Relaxed surfaces of SnS2 (P-3m1)

Miller indices refer to the conventional cell with roughly a = 3.7 Å, c = 5.9 Å. A slab's termination, or an adsorbate's site, needn't be the most stable one. Unless it was free, the lattice is the bulk crystal's, which may come from another functional.

A (0001) slab (8 S and 4 Sn atoms), relaxed in r2SCAN+rVV10 with the first 4 atoms held:
12
Lattice="3.6624 0 0 -1.8312 3.1718 0 0 0 34.8622" pbc="T T F"
Sn 0 0 14.494
S 0 2.115 15.976
S 1.831 1.057 18.886
Sn 0 0 20.368
S 1.831 1.057 7.072
Sn 0 0 8.535
S 0 2.115 9.998
S 1.831 1.057 13.031
S 0 2.115 21.831
S 1.831 1.057 24.864
Sn 0 0 26.328
S 0 2.115 27.79
